Relaxed surfaces of Y3CuO6 (P-1)

Miller indices refer to the conventional cell with roughly a = 3.6 Å, b = 5.4 Å, c = 6.9 Å, alpha = 90.7°, beta = 102.4°, gamma = 91.6°. A slab's termination, or an adsorbate's site, needn't be the most stable one. Unless it was free, the lattice is the bulk crystal's, which may come from another functional.

A (1-10) slab with OH added as an adsorbate (3 Cu, 1 H, 19 O and 9 Y atoms, net moment 1 μB), relaxed in r2SCAN with the first 16 atoms held:
32
Lattice="6.3933 0 0 -0.9242 6.7634 0 0 0 23.1464" pbc="T T F"
O 1.966 4.387 6.451
O 5.259 6.273 6.592
O 3.28 2.28 7.037
Y 4.041 4.524 7.173
Cu 1.53 2.869 7.345
Y 0.888 6.082 7.405
Y 5.191 1.255 7.59
O -0.219 3.54 7.693
O 3.08 6.286 8.161
O 1.048 1.346 8.283
O 3.853 3.902 9.419
O 0.77 5.695 9.535
O 5.08 1.685 9.891
Y -0.396 3.938 10.124
Cu 3.384 2.371 10.323
Y 2.922 5.752 10.323
Y 0.764 0.785 10.536
O 1.687 3.033 10.757
O 2.916 0.84 11.235
O 5.062 5.787 11.182
O 5.776 3.351 12.343
O 2.646 5.22 12.427
O 0.678 1.254 13.018
Y 1.556 3.511 13.13
Cu 5.314 1.801 13.208
O 3.566 2.343 13.259
Y 4.821 5.235 13.348
Y 2.671 0.121 13.481
O 4.805 0.337 14.137
O 0.487 5.215 14.084
O 3.351 4.015 14.763
H 3.618 3.495 15.527

A (1-10) slab with OH added as an adsorbate (3 Cu, 1 H, 19 O and 9 Y atoms, net moment 1 μB), relaxed in r2SCAN with the first 16 atoms held:
32
Lattice="6.3933 0 0 -0.9242 6.7634 0 0 0 23.1464" pbc="T T F"
O 1.966 4.387 6.451
O 5.259 6.273 6.592
O 3.28 2.28 7.037
Y 4.041 4.524 7.173
Cu 1.53 2.869 7.345
Y 0.888 6.082 7.405
Y 5.191 1.255 7.59
O -0.219 3.54 7.693
O 3.08 6.286 8.161
O 1.048 1.346 8.283
O 3.853 3.902 9.419
O 0.77 5.695 9.535
O 5.08 1.685 9.891
Y -0.396 3.938 10.124
Cu 3.384 2.371 10.323
Y 2.922 5.752 10.323
Y 0.75 0.784 10.557
O 1.7 3.054 10.765
O 2.923 0.843 11.218
O 5.058 5.775 11.199
O 5.763 3.371 12.285
O 2.683 5.235 12.506
O 0.686 1.289 12.94
Y 1.515 3.494 13.103
Cu 5.324 1.879 13.295
Y 4.797 5.136 13.313
Y 2.79 0.346 13.422
O 3.553 2.551 13.579
O 0.53 5.432 14.034
O 4.871 0.323 14.11
O -0.155 3.581 14.886
H 0.013 3.85 15.796

A (1-10) slab with OH added as an adsorbate (3 Cu, 1 H, 19 O and 9 Y atoms, net moment 1 μB), relaxed in r2SCAN with the first 16 atoms held:
32
Lattice="6.3933 0 0 -0.9242 6.7634 0 0 0 23.1464" pbc="T T F"
O 1.966 4.387 6.451
O 5.259 6.273 6.592
O 3.28 2.28 7.037
Y 4.041 4.524 7.173
Cu 1.53 2.869 7.345
Y 0.888 6.082 7.405
Y 5.191 1.255 7.59
O -0.219 3.54 7.693
O 3.08 6.286 8.161
O 1.048 1.346 8.283
O 3.853 3.902 9.419
O 0.77 5.695 9.535
O 5.08 1.685 9.891
Y -0.396 3.938 10.124
Cu 3.384 2.371 10.323
Y 2.922 5.752 10.323
Y 0.776 0.793 10.505
O 1.708 3.056 10.779
O 5.052 5.782 11.08
O 2.929 0.864 11.281
O 5.83 3.42 12.34
O 2.744 5.244 12.528
O 0.523 1.057 12.814
Cu 5.34 1.904 13.249
Y 1.567 3.54 13.157
Y 4.918 5.501 13.226
Y 2.62 0.248 13.548
O 3.855 2.894 13.541
O 0.539 5.267 14.082
O 4.743 0.463 14.157
O 2.081 2.093 14.885
H 2.671 2.347 15.6

A (1-10) slab with OH added as an adsorbate (3 Cu, 1 H, 19 O and 9 Y atoms, net moment 1 μB), relaxed in r2SCAN with the first 16 atoms held:
32
Lattice="6.3933 0 0 -0.9242 6.7634 0 0 0 23.1464" pbc="T T F"
O 1.966 4.387 6.451
O 5.259 6.273 6.592
O 3.28 2.28 7.037
Y 4.041 4.524 7.173
Cu 1.53 2.869 7.345
Y 0.888 6.082 7.405
Y 5.191 1.255 7.59
O -0.219 3.54 7.693
O 3.08 6.286 8.161
O 1.048 1.346 8.283
O 3.853 3.902 9.419
O 0.77 5.695 9.535
O 5.08 1.685 9.891
Y -0.396 3.938 10.124
Cu 3.384 2.371 10.323
Y 2.922 5.752 10.323
Y 0.771 0.806 10.505
O 1.699 3.067 10.785
O 5.063 5.805 11.074
O 2.922 0.843 11.224
O 5.736 3.449 12.37
O 2.788 5.258 12.532
O 0.556 1.128 12.842
Y 1.543 3.537 13.158
Y 4.982 5.505 13.22
Cu 5.297 1.96 13.414
Y 2.753 0.274 13.45
O 3.506 2.494 13.609
O 0.594 5.364 14.04
O 4.827 0.418 14.259
O 0.014 2.732 14.893
H 0.029 1.999 15.524

A (1-10) slab (3 Cu, 18 O and 9 Y atoms), relaxed in r2SCAN with the first 16 atoms held:
30
Lattice="6.3933 0 0 -0.9242 6.7634 0 0 0 23.1464" pbc="T T F"
O 1.966 4.387 6.451
O 5.259 6.273 6.592
O 3.28 2.28 7.037
Y 4.041 4.524 7.173
Cu 1.53 2.869 7.345
Y 0.888 6.082 7.405
Y 5.191 1.255 7.59
O -0.219 3.54 7.693
O 3.08 6.286 8.161
O 1.048 1.346 8.283
O 3.853 3.902 9.419
O 0.77 5.695 9.535
O 5.08 1.685 9.891
Y -0.396 3.938 10.124
Cu 3.384 2.371 10.323
Y 2.922 5.752 10.323
Y 0.772 0.805 10.522
O 1.689 3.057 10.755
O 5.075 5.81 11.111
O 2.916 0.839 11.228
O 5.723 3.398 12.363
O 2.767 5.221 12.487
O 0.595 1.203 12.951
Y 1.579 3.49 13.055
Y 4.959 5.425 13.24
Cu 5.241 1.875 13.302
Y 2.731 0.22 13.474
O 3.49 2.464 13.611
O 0.587 5.236 14.054
O 4.806 0.357 14.194

A (1-10) slab with H added as an adsorbate (3 Cu, 1 H, 18 O and 9 Y atoms, net moment 1 μB), relaxed in RPBE with the first 18 atoms held:
31
Lattice="6.4816 0 0 -0.8994 6.917 0 0 0 23.2138" pbc="T T F"
O 2.019 4.512 6.408
O 5.343 6.398 6.576
O 3.395 2.392 6.984
Y 4.1 4.649 7.168
Cu 1.575 2.941 7.303
Y 0.885 6.161 7.413
Y 5.253 1.276 7.576
O -0.2 3.648 7.698
O 1.069 1.358 8.233
O 3.133 6.455 8.164
O 3.917 4.041 9.465
O 0.798 5.821 9.57
O 5.181 1.781 9.894
Y -0.404 4.059 10.179
Cu 3.431 2.454 10.357
Y 2.981 5.912 10.357
Y 0.784 0.848 10.535
O 1.681 3.126 10.82
O 5.137 6.005 11.183
O 2.942 0.841 11.296
O 5.873 3.61 12.554
O 2.758 5.353 12.615
Y 1.641 3.483 13.047
O 0.681 1.209 13.051
Y 4.947 5.603 13.275
Y 2.812 0.342 13.546
Cu 5.339 1.961 13.488
O 3.445 2.509 13.801
O 4.859 0.323 14.361
O 0.606 5.402 14.497
H 0.528 5.35 15.461

A (1-10) slab with H added as an adsorbate (3 Cu, 1 H, 18 O and 9 Y atoms, net moment 1 μB), relaxed in RPBE with the first 18 atoms held:
31
Lattice="6.4816 0 0 -0.8994 6.917 0 0 0 23.2138" pbc="T T F"
O 2.019 4.512 6.408
O 5.343 6.398 6.576
O 3.395 2.392 6.984
Y 4.1 4.649 7.168
Cu 1.575 2.941 7.303
Y 0.885 6.161 7.413
Y 5.253 1.276 7.576
O -0.2 3.648 7.698
O 1.069 1.358 8.233
O 3.133 6.455 8.164
O 3.917 4.041 9.465
O 0.798 5.821 9.57
O 5.181 1.781 9.894
Y -0.404 4.059 10.179
Cu 3.431 2.454 10.357
Y 2.981 5.912 10.357
Y 0.784 0.848 10.535
O 1.681 3.126 10.82
O 5.152 6.021 11.149
O 2.965 0.862 11.284
O 5.754 3.554 12.496
O 2.824 5.289 12.56
O 0.701 1.172 13.047
H 3.83 3.216 13.07
Y 1.445 3.627 13.12
Y 5.097 5.731 13.319
Cu 5.41 1.879 13.52
Y 2.784 0.171 13.551
O 3.479 2.646 13.793
O 0.616 5.396 14.168
O 4.802 0.299 14.401

A (1-10) slab (3 Cu, 18 O and 9 Y atoms), relaxed in RPBE with the first 18 atoms held:
30
Lattice="6.4816 0 0 -0.8994 6.917 0 0 0 23.2138" pbc="T T F"
O 2.019 4.512 6.408
O 5.343 6.398 6.576
O 3.395 2.392 6.984
Y 4.1 4.649 7.168
Cu 1.575 2.941 7.303
Y 0.885 6.161 7.413
Y 5.253 1.276 7.576
O -0.2 3.648 7.698
O 1.069 1.358 8.233
O 3.133 6.455 8.164
O 3.917 4.041 9.465
O 0.798 5.821 9.57
O 5.181 1.781 9.894
Y -0.404 4.059 10.179
Cu 3.431 2.454 10.357
Y 2.981 5.912 10.357
Y 0.784 0.848 10.535
O 1.681 3.126 10.82
O 5.165 6.002 11.141
O 2.945 0.866 11.249
O 5.797 3.552 12.483
O 2.831 5.373 12.55
O 0.575 1.249 13.011
Y 1.611 3.636 13.137
Y 5.079 5.669 13.299
Cu 5.286 1.967 13.41
Y 2.761 0.259 13.545
O 3.467 2.518 13.727
O 0.621 5.427 14.139
O 4.84 0.397 14.306

A (012) slab (4 Cu, 24 O and 12 Y atoms), relaxed in r2SCAN+U:
40
Lattice="3.5784 0 0 1.1709 12.8329 0 0 0 25.9963" pbc="T T F"
O 3.277 11.339 7.696
O 1.468 7.92 7.853
Y 3.27 9.206 8.499
Y 1.481 12.256 8.506
O 2.161 1.221 8.668
Cu 2.602 2.926 8.884
O 3.282 4.636 8.91
Y 1.501 6.205 9.073
O 1.489 10.197 9.556
O 3.268 7.343 9.969
O 1.876 3.077 10.519
O 1.397 12.673 10.662
Y 2.009 0.952 11.416
O 1.85 5.715 11.393
Y 3.651 4.227 11.478
Cu 2.546 7.458 11.66
Y 1.432 10.639 11.717
O 3.23 9.156 11.907
O 0.213 2.105 12.365
O 3.181 11.873 12.652
O 1.805 7.571 13.344
O 3.602 4.506 13.631
O 1.756 10.288 14.089
Y 3.554 8.805 14.28
Cu 2.44 11.986 14.336
Y 3.743 2.384 14.518
O 1.965 0.896 14.603
Y 1.806 5.659 14.58
O 3.589 6.77 15.335
O 1.939 3.534 15.477
O 1.718 12.101 16.027
O 3.497 9.246 16.44
Y 2.314 0.405 16.923
O 0.533 1.975 17.086
Cu 1.213 3.685 17.112
O 1.654 5.39 17.329
Y 3.505 7.188 17.49
Y 1.715 10.238 17.497
O 3.518 11.523 18.143
O 1.709 8.105 18.3

A (01-2) slab (4 Cu, 24 O and 12 Y atoms), relaxed in r2SCAN+U with the first 18 atoms held:
40
Lattice="3.5784 0 0 1.7424 12.5413 0 0 0 26.6892" pbc="T T F"
O 3.546 0.131 11.331
O 3.384 9.218 11.294
Cu 0.728 1.7 11.91
Y 3.312 4.621 11.888
Y 1.6 7.971 11.91
Y 3.465 11.32 11.932
O 1.489 3.269 12.489
O 3.393 6.723 12.526
O 1.667 10.622 13.301
O 1.389 0.749 13.388
O 3.241 4.648 14.164
O 1.567 8.102 14.2
Y 3.17 0.05 14.757
Y 1.457 3.4 14.779
Y 3.322 6.75 14.802
Cu 2.328 9.671 14.779
O 3.251 2.152 15.395
O 3.089 11.239 15.358
O 1.676 10.271 8.09
O 1.786 1.238 8.342
O 3.751 4.557 8.419
Y 5.299 12.432 8.932
Y 3.448 9.401 8.973
Y 1.888 3.183 9.078
Cu 0.906 6.048 9.111
O 1.525 7.694 9.406
O 3.513 11.4 9.777
O 3.655 2.68 10.45
O 1.558 5.254 10.588
O 1.498 6.117 16.101
O 2.98 8.69 16.239
O 4.864 12.512 16.912
O 1.531 3.676 17.283
Cu 2.15 5.323 17.578
Y 1.168 8.188 17.612
Y 3.187 1.97 17.716
Y 3.078 11.48 17.758
O 2.883 6.813 18.27
O 4.848 10.133 18.347
O 1.38 1.1 18.599

A (110) slab (4 Cu, 24 O and 12 Y atoms), relaxed in r2SCAN+U:
40
Lattice="6.5552 0 0 0.6858 6.7928 0 0 0 26.5321" pbc="T T F"
O 1.951 3.667 8.002
O 5.298 5.948 8.288
O 1.498 0.984 8.648
Y 6.455 4.094 8.652
Cu 2.798 2.285 8.911
Y 3.157 5.599 8.891
O 4.256 3.459 9.056
Y 5.879 0.64 9.366
O 0.978 5.533 9.737
O 3.735 1.239 10.214
O 6.431 2.727 10.514
O 3.338 5.333 11.069
Y 4.318 3.31 11.352
O 6.045 0.486 11.646
Cu 0.811 1.753 11.815
Y 1.218 5.258 11.942
O 2.067 3.072 12.067
Y 3.844 0.047 12.187
O 5.58 4.823 12.392
O 1.736 0.631 13.035
O 4.396 2.226 13.497
O 1.238 4.827 14.14
Y 2.288 2.81 14.345
O 4.751 6.578 14.465
Y 5.6 4.392 14.59
Cu 5.321 1.104 14.717
O 6.643 2.371 14.886
Y 2.5 6.339 15.18
O 3.48 4.317 15.463
O 6.256 0.13 16.018
O 2.398 1.618 16.318
O 5.84 4.116 16.795
Y 0.254 2.217 17.166
O 2.562 6.19 17.476
Cu 3.334 0.572 17.621
Y 3.661 4.051 17.641
O 4.634 1.873 17.884
Y 6.919 5.555 17.881
O 1.52 3.701 18.245
O 4.867 5.983 18.53

A (120) slab (5 Cu, 30 O and 15 Y atoms), relaxed in r2SCAN+U:
50
Lattice="6.8273 0 0 -1.422 8.9658 0 0 0 25.0862" pbc="T T F"
O 0.603 6.581 7.654
Y 0.121 8.82 7.932
O 1.824 2.014 7.982
O 4.995 7.856 8.123
O 5.626 3.496 8.337
Cu 1.841 5.614 8.446
Y 5.515 5.689 8.48
O 3.321 4.724 8.881
Y 3.797 2.391 8.993
O 2.051 8.958 9.133
Y 0.463 2.675 9.626
O 0.808 5.018 9.817
O 1.013 0.32 10.032
Y 4.243 8.439 10.164
O 5.416 1.693 10.324
O 5.032 6.254 10.511
Cu 1.074 8.381 10.597
O 2.705 2.819 10.995
O 2.496 7.289 11.013
Y 3.18 5.076 11.206
O 0.352 3.195 11.945
Y -0.219 5.513 11.885
O 0.257 7.796 12.124
Cu 1.782 2.203 12.543
Y 5.195 2.203 12.543
O 4.212 8.93 12.531
O 4.757 4.442 12.555
O 1.884 5.576 12.962
O 3.212 1.211 13.141
Y 2.361 7.86 13.201
Y -1.039 8.296 13.88
O 0.859 1.588 14.091
O -0.354 6.084 14.073
Cu 1.068 4.991 14.489
O 3.937 7.119 14.576
O 4.974 2.714 14.762
Y 4.726 4.934 14.923
O 2.551 4.087 15.054
O 1.334 8.354 15.269
Y 3.1 1.731 15.46
O 0.091 4.414 15.953
Y -0.233 2.015 16.093
O -1.179 8.649 16.205
Y 3.454 7.684 16.606
Cu 0.301 7.758 16.641
O 4.764 0.911 16.75
O 3.973 5.517 16.964
O 1.739 2.393 17.104
Y 2.02 4.552 17.155
O 1.539 6.792 17.433

A (12-2) slab (6 Cu, 36 O and 18 Y atoms), relaxed in r2SCAN+U:
60
Lattice="8.6211 0 0 3.9958 7.8112 0 0 0 25.3733" pbc="T T F"
O 3.748 3.583 7.623
Y 5.112 1.664 7.81
O 7.26 1.935 7.786
O 5.25 6.242 7.923
O 3.22 0.617 7.968
Y 12.295 7.793 8.032
Cu 2.04 3.93 8.064
O 8.964 4.427 8.119
O 9.867 7.312 8.135
Y 7.494 6.263 8.212
Y 4.544 4.702 9.422
Y 7.984 3.022 9.644
O 0.551 1.073 9.7
O 11.738 6.457 9.657
O 2.287 3.554 9.81
O 6.674 4.843 9.766
O 5.007 2.372 9.865
Cu 9.973 6.85 9.93
Y 2.757 1.256 10.045
O 8.197 7.149 10.183
O 7.063 1.681 11.399
Y 12.477 7.576 11.502
Cu 5.282 2.025 11.688
O 8.575 4.045 11.671
Y 7.164 5.847 11.749
O 10.29 6.513 11.731
O 6.008 7.81 11.752
O 3.504 2.395 11.934
O 4.443 5.299 11.855
Y 10.75 4.254 12.054
Y 7.798 2.689 13.319
O 6.423 4.549 13.439
O 5.483 1.644 13.519
O 8.258 0.43 13.642
Y 2.763 1.096 13.624
O 7.915 6.944 13.622
O 9.973 2.898 13.702
Cu 4.645 4.918 13.685
Y 10.066 7.178 13.871
O 2.864 5.262 13.974
O 5.726 7.606 15.19
Y 7.17 5.687 15.328
Cu 8.575 0.094 15.443
O 4.92 4.571 15.508
O 3.253 2.1 15.607
O 7.64 3.39 15.563
O 6.809 0.486 15.717
Y 10.564 3.922 15.73
O 9.376 5.87 15.673
Y 5.383 2.241 15.952
Y 2.433 0.681 17.162
O 4.055 7.443 17.238
O 9.583 2.516 17.254
Cu 7.887 3.014 17.309
Y 10.248 6.962 17.342
O 6.707 6.327 17.405
O 4.676 0.701 17.451
O 2.667 5.009 17.588
Y 4.814 5.279 17.564
O 6.178 3.361 17.751

A (11-1) slab (8 Cu, 48 O and 24 Y atoms), relaxed in r2SCAN+U:
80
Lattice="6.9994 0 0 2.5203 12.866 0 0 0 26.7389" pbc="T T F"
O 2.864 7.425 7.735
O 1.513 0.924 7.773
Cu 4.865 12.304 8.213
O 7.741 4.372 8.3
O 9.121 10.931 8.494
Y 2.228 2.821 8.749
Y 3.562 9.2 8.693
O 4.69 1.753 9.019
O 5.808 8.31 9.01
Y 6.646 0.275 9.073
Y 1.643 6.236 9.068
O 5.176 10.856 9.174
O 3.537 4.612 9.331
Y 5.864 3.829 9.386
Y 7.292 10.058 9.457
O 1.731 8.488 9.799
O 7.366 2.279 9.873
O 6.419 5.958 10.113
O 7.459 12.285 10.205
Cu 5.339 7.402 10.533
Cu 3.993 0.944 10.559
O 2.965 2.394 10.874
O 4.271 8.856 10.884
O 3.118 12.646 11.061
O 1.969 6.185 11.282
Y 4.684 11.075 11.516
Y 3.434 4.594 11.595
O 5.655 3.659 11.78
O 6.955 10.071 11.769
Y 1.051 1.858 11.956
Y 2.371 8.286 11.953
O 3.411 0.096 12.128
O 4.799 6.494 12.102
Y 7.006 5.545 12.288
Y 8.27 11.956 12.3
O 2.817 10.446 12.607
O 1.501 3.95 12.654
O 6.123 1.28 13.034
O 7.397 7.749 12.968
Cu 5.126 2.789 13.387
Cu 6.388 9.216 13.352
O 5.391 10.725 13.705
O 4.117 4.256 13.771
O 1.697 1.559 14.132
O 3.014 8.055 14.085
Y 3.244 0.05 14.439
Y 4.507 6.461 14.451
O 6.714 5.512 14.637
O 8.103 11.91 14.611
Y 2.144 3.719 14.786
Y 3.463 10.147 14.783
O 4.558 1.934 14.97
O 5.859 8.346 14.959
Y 8.08 7.412 15.144
Y 6.83 0.93 15.223
O 2.546 5.821 15.457
O 3.916 12.225 15.678
O 7.243 3.15 15.855
O 8.549 9.612 15.865
Cu 6.175 4.604 16.206
Cu 7.52 11.061 16.18
O 6.575 12.586 16.534
O 5.094 6.048 16.625
O 2.784 3.518 16.94
O 4.148 9.726 16.866
Y 4.221 1.948 17.282
O 7.977 7.393 17.408
Y 5.65 8.176 17.353
O 6.337 1.15 17.565
O 5.705 3.695 17.729
Y 2.872 5.769 17.671
O 6.823 10.253 17.72
Y 4.867 11.73 17.666
Y 0.953 2.805 18.046
Y 2.286 9.185 17.989
O 2.393 1.075 18.245
O 3.773 7.633 18.439
Cu 9.169 12.567 18.526
O 1.65 4.581 19.004
O 3.001 11.081 18.966

A (001) slab (4 Cu, 24 O and 12 Y atoms), relaxed in r2SCAN+U with the first 16 atoms held:
40
Lattice="6.3974 0 0 2.554 6.0372 0 0 0 28.6358" pbc="T T F"
O 1.204 0.367 11.873
O 5.68 3.385 11.873
Y 2.376 1.209 13.53
Y 6.852 4.227 13.53
O 4.555 0.515 13.74
O 2.633 3.534 13.74
O 6.705 2.002 14.318
O 4.783 5.021 14.318
Cu 5.007 1.705 15.065
Cu 3.085 4.724 15.065
O 3.31 1.408 15.811
O 7.785 4.427 15.811
O 5.46 2.895 16.389
O 3.538 5.914 16.389
Y 1.241 2.201 16.599
Y 5.716 5.22 16.599
O 0.957 0.2 7.881
Cu 5.713 0.574 8.53
Cu 3.168 4.577 8.519
O 4.101 0.181 9.144
O 2.189 3.215 9.1
O 6.327 1.815 9.72
O 4.501 4.698 9.743
Y 2.162 1.052 9.865
Y 6.641 4.06 9.954
O 3.345 1.901 11.558
O 7.829 4.913 11.563
Y 5.478 1.139 11.781
Y 3.574 4.15 11.802
O 4.415 0.01 18.218
O 2.444 3.1 18.218
Y 4.5 2.25 18.322
O 6.66 1.612 18.543
O 4.845 4.475 18.572
Y 2.7 5.339 18.787
Y 1.604 2.311 20.144
Y 5.957 5.561 20.148
O 3.666 1.684 20.317
O 7.75 4.426 20.511
O 1.313 0.126 20.554

A (10-4) slab (7 Cu, 42 O and 21 Y atoms), relaxed in r2SCAN+U:
70
Lattice="5.3985 0 0 -0.5115 14.4751 0 0 0 26.7354" pbc="T T F"
Y 2.623 2.502 7.787
O 3.099 13.12 7.958
O 1.308 4.026 8.191
O 3.945 4.043 8.198
Y 4.583 14.28 8.935
O 1.222 1.396 9.034
O 0.984 10.001 9.029
Cu -0.209 8.542 9.1
Y 2.61 5.484 9.188
O 3.901 10.001 9.217
O 3.875 1.524 9.368
Y 2.383 11.819 9.386
O 3.944 7.332 9.602
O 1.105 7.371 9.559
Y -0.071 3.306 9.781
O 0.715 13.303 10.231
Cu -0.174 10.551 10.361
O 1.271 4.863 10.805
Y 2.526 8.769 10.812
O 3.525 13.357 10.769
Y 2.454 0.736 10.88
O 3.888 4.695 10.92
Y -0.174 6.415 11.424
O 1.302 10.766 11.392
O 3.982 10.629 11.672
O 0.944 2.229 11.769
Cu -0.325 13.482 11.828
O 1.104 8.088 12.319
Y 2.423 3.899 12.425
O 3.768 7.861 12.439
O 3.745 1.941 12.453
O 1.254 13.877 12.722
Y 2.53 11.958 12.836
O 4.064 13.587 13.347
Cu -0.028 2.287 13.368
O 0.766 5.463 13.388
Y -0.284 9.525 13.368
Y 2.3 7.093 13.899
O 3.576 5.173 14.013
Y 2.919 0.676 14.31
O 1.597 2.634 14.282
O 1.062 11.189 14.296
O 3.727 10.962 14.416
Cu 5.155 5.568 14.908
O 4.398 2.346 14.967
O 0.848 8.421 15.064
O 3.529 8.284 15.343
Y -0.394 12.635 15.311
O 0.943 14.355 15.816
Y 2.888 3.839 15.856
Y 2.304 10.281 15.923
O 3.559 14.187 15.931
O 1.305 5.693 15.966
Cu 5.004 8.499 16.374
O 4.115 5.747 16.504
Y 0.014 1.269 16.954
O 0.887 11.718 17.133
O 3.725 11.679 17.176
Y 2.447 7.231 17.349
O 1.466 3.051 17.367
O 0.929 9.049 17.519
Y 2.22 13.566 17.547
Cu -0.359 10.509 17.635
O 4.12 3.179 17.701
O 3.847 9.049 17.707
Y 0.247 4.77 17.8
O 1.397 0.532 18.537
O 4.034 0.549 18.544
O 1.732 5.93 18.777
Y 2.719 2.073 18.948

A (11-1) slab (4 Cu, 24 O and 12 Y atoms), relaxed in r2SCAN+U with the first 16 atoms held:
40
Lattice="6.5552 0 0 -1.3455 6.8689 0 0 0 26.3702" pbc="T T F"
O -0.131 5.58 11.053
Y 2.493 1.415 11.207
O 3.77 4.118 11.362
Y 4.318 6.52 11.573
O 0.34 1.441 11.905
O 2.077 6.477 12.273
Cu 0.804 5.203 12.637
O -0.468 3.929 13.001
O 2.614 2.096 13.369
Y 3.846 3.886 13.701
O 4.393 6.288 13.912
Y 0.461 2.122 14.067
O 1.739 4.826 14.222
Y 3.632 0.359 14.433
O 4.864 2.148 14.764
O 1.391 0.316 15.133
O -0.078 0.699 7.628
Y 1.067 2.573 8.073
O 1.904 4.975 8.211
Y 4.469 0.392 8.426
O -0.672 3.617 8.593
Y -0.236 5.834 8.74
O 2.345 0.875 8.835
O 4.137 5.717 9.449
Cu 2.822 4.472 9.797
O 1.562 3.184 10.145
O 4.634 1.331 10.38
Y 5.851 3.197 10.854
Cu 5.344 5.873 15.464
O 4.028 4.631 15.815
O 0.659 2.768 16.187
O 3.638 0.025 16.666
Y 1.88 4.523 16.766
Y 5.083 2.966 16.909
O -0.338 5.379 16.993
Y 1.558 1.024 17.286
O 2.975 2.695 17.55
O 5.988 1.202 18.035
Cu 3.36 6.828 18.12
O 2.351 5.556 18.69

A (-121) slab (10 Cu, 60 O and 30 Y atoms), relaxed in r2SCAN+U:
100
Lattice="8.8498 0 0 3.1542 13.6389 0 0 0 25.9681" pbc="T T F"
O 10.444 9.327 8.221
O 8.263 2.051 8.328
Cu 3.516 9.537 8.327
Y 6.072 1.899 8.392
O 4.071 2.652 8.372
O 3.691 7.692 8.435
O 5.416 9.58 8.355
Y 7.505 8.908 8.467
O 8.306 6.992 8.574
O 9.665 13.464 8.551
O 5.224 13.578 8.662
Y 11.889 13.555 8.78
Y 10.465 7.046 9.04
O 3.562 11.285 9.109
O 8.286 10.767 9.248
O 6.721 3.988 9.288
Y 4.459 4.587 9.306
Y 5.881 11.658 9.322
O 2.416 5.097 9.388
Cu 8.325 3.129 9.773
Cu 9.949 10.031 9.837
Y 3.065 1.456 9.982
O 0.979 2.257 10.422
Y 4.72 8.296 10.428
O 5.403 1.48 10.496
O 6.96 8.398 10.534
Y 7.499 6.122 10.609
O 2.446 8.993 10.599
Y 9.03 12.901 10.631
O 5.184 6.194 10.703
O 6.793 12.969 10.763
O 11.38 13.248 10.847
O 9.683 6.572 11.022
O 3.898 3.513 11.174
O 8.361 4.18 11.273
O 5.402 10.407 11.251
Y 1.749 4.447 11.443
O 9.809 10.942 11.404
Y 3.232 11.198 11.577
Cu 5.396 2.639 11.897
Cu 6.956 9.546 12.006
Y 0.284 1.043 12.315
O 2.576 1.199 12.486
Y 10.612 7.86 12.529
O 6.942 1.873 12.591
O 4.109 8.039 12.607
O 8.44 8.744 12.738
O 6.998 6.048 12.895
Y 4.755 5.905 12.984
O 4.06 12.599 13.018
Y 6.332 12.724 12.984
O 8.604 12.849 12.95
O 2.511 5.761 13.073
O 1.069 3.065 13.23
O 5.4 3.77 13.361
Y 7.748 3.949 13.439
O 2.567 9.936 13.377
O 6.934 10.61 13.482
Y 9.226 10.766 13.653
Cu 2.554 2.263 13.962
Cu 4.113 9.17 14.072
Y 6.277 0.611 14.391
Y 7.761 7.362 14.525
O 8.55 0.867 14.564
O 4.107 1.402 14.717
O 9.998 7.629 14.695
O 5.612 8.296 14.794
O 8.676 5.237 14.946
O 10.134 12.199 15.121
O 5.87 12.479 15.205
O 4.325 5.615 15.265
Y 3.633 12.546 15.337
O 7.063 2.816 15.369
O 2.549 3.411 15.434
Y 2.01 5.687 15.359
Y 4.789 3.513 15.54
O 8.531 9.552 15.546
O 4.107 10.329 15.472
Y 6.445 10.353 15.986
Cu 8.41 1.778 16.132
Cu 10.034 8.68 16.195
Y 3.628 0.151 16.646
O 7.093 6.712 16.58
O 1.224 1.042 16.72
Y 5.05 7.222 16.662
O 2.789 7.821 16.68
O 5.947 0.524 16.859
Y 7.894 4.763 16.928
Y 9.624 11.893 17.188
O 7.439 11.87 17.306
O 1.204 4.817 17.394
O 2.999 11.984 17.417
Y 2.004 2.901 17.502
O 5.819 4.117 17.534
O 4.094 2.229 17.613
Cu 5.994 2.272 17.641
O 5.439 9.157 17.597
O 10.096 9.758 17.64
Y 3.437 9.91 17.576
O 7.916 2.482 17.748
